Relaxed structures: BaRuP

Films of BaRuP with (100) faces were cut to different thicknesses. Each has the bulk's composition, and bare surfaces. Indices refer to the conventional cell of the ordered crystal (P4/nmm). The in-plane lattice was held at the bulk's, and all atoms relaxed.

BaRuP (P4/nmm), relaxed in vdW-DF2 (VASP):
{"group": "P4/nmm", "origin": 2, "cell": {"a": 4.176, "c": 9.915}, "sites": [["Ba", "2c", 0.25, 0.25, 0.7051], ["P", "2c", 0.25, 0.25, 0.1206], ["Ru", "2a", 0.25, 0.75, 0]]}

The (100) surface of BaRuP (P4/nmm), 4.0 Å film, relaxed in r2SCAN (our DFT code):
6
Lattice="4.0564 0 0 0 10.006 0 0 0 15.0126" pbc="T T F"
P 0 0.626 6.131
Ru 2.028 9.754 6.601
Ba 0 7.401 7.054
Ba 2.028 2.605 7.959
Ru 0 0.252 8.411
P 2.028 9.38 8.881

The (100) surface of BaRuP (P4/nmm), 4.0 Å film, relaxed in PBEsol (our DFT code):
6
Lattice="4.0251 0 0 0 9.6988 0 0 0 15.0126" pbc="T T F"
P 0 0.677 6.14
Ru 2.013 9.463 6.594
Ba 0 7.191 6.966
Ba 2.013 2.508 8.046
Ru 0 0.236 8.418
P 2.013 9.022 8.872

The (100) surface of BaRuP (P4/nmm), 4.0 Å film, relaxed in vdW-DF2 (VASP):
6
Lattice="4.1758 0 0 0 9.9136 0 0 0 15.0126" pbc="T T F"
P 0 0.716 6.127
Ru 2.088 9.693 6.562
Ba 0 7.243 6.921
Ba 2.088 2.671 8.091
Ru 0 0.221 8.451
P 2.088 9.197 8.885

The (100) surface of BaRuP (P4/nmm), 6.0 Å film, relaxed in r2SCAN (our DFT code):
9
Lattice="4.0564 0 0 0 10.006 0 0 0 17.0251" pbc="T T F"
Ba 0 7.675 6.098
P 0 0.97 6.43
Ru 2.028 9.952 6.598
Ba 2.028 2.612 8.513
P 2.028 8.686 8.513
Ru 0 9.864 8.513
Ru 2.028 9.952 10.427
P 0 0.97 10.595
Ba 0 7.675 10.927

The (100) surface of BaRuP (P4/nmm), 6.0 Å film, relaxed in PBEsol (our DFT code):
9
Lattice="4.0251 0 0 0 9.6988 0 0 0 17.0251" pbc="T T F"
Ba 0 7.497 5.993
P 0 0.987 6.47
Ru 2.013 9.622 6.61
Ba 2.013 2.526 8.513
P 2.013 8.321 8.513
Ru 0 9.507 8.513
Ru 2.013 9.622 10.415
P 0 0.987 10.555
Ba 0 7.497 11.032

The (100) surface of BaRuP (P4/nmm), 6.0 Å film, relaxed in vdW-DF2 (VASP):
9
Lattice="4.1758 0 0 0 9.9136 0 0 0 17.0251" pbc="T T F"
Ba 0 7.538 5.965
P 0 1.031 6.408
Ru 2.088 9.859 6.554
Ba 2.088 2.708 8.513
P 2.088 8.503 8.513
Ru 0 9.75 8.513
Ru 2.088 9.859 10.471
P 0 1.031 10.617
Ba 0 7.538 11.06

The (100) surface of BaRuP (P4/nmm), 8.1 Å film, relaxed in r2SCAN (our DFT code):
12
Lattice="4.0564 0 0 0 10.006 0 0 0 19.0377" pbc="T T F"
Ba 0 7.585 6.148
P 0 0.819 6.365
Ru 2.028 9.802 6.621
Ba 2.028 2.679 8.132
Ru 0 9.893 8.544
P 2.028 8.731 8.651
P 0 1.275 10.387
Ru 2.028 0.113 10.494
Ba 0 7.327 10.906
Ru 0 0.204 12.417
P 2.028 9.187 12.673
Ba 2.028 2.421 12.89

The (100) surface of BaRuP (P4/nmm), 8.1 Å film, relaxed in PBEsol (our DFT code):
12
Lattice="4.0251 0 0 0 9.6988 0 0 0 19.0377" pbc="T T F"
Ba 0 7.336 6.152
P 0 0.825 6.387
Ru 2.013 9.476 6.633
Ba 2.013 2.617 8.124
Ru 0 9.572 8.551
P 2.013 8.405 8.666
P 0 1.294 10.372
Ru 2.013 0.127 10.487
Ba 0 7.082 10.913
Ru 0 0.223 12.404
P 2.013 8.874 12.65
Ba 2.013 2.363 12.886

The (100) surface of BaRuP (P4/nmm), 8.1 Å film, relaxed in vdW-DF2 (VASP):
12
Lattice="4.1758 0 0 0 9.9136 0 0 0 19.0377" pbc="T T F"
Ba 0 7.327 6.086
P 0 0.793 6.291
Ru 2.088 9.639 6.553
Ba 2.088 2.748 8.044
Ru 0 9.767 8.53
P 2.088 8.546 8.667
P 0 1.367 10.371
Ru 2.088 0.147 10.508
Ba 0 7.166 10.993
Ru 0 0.274 12.485
P 2.088 9.121 12.747
Ba 2.088 2.587 12.952
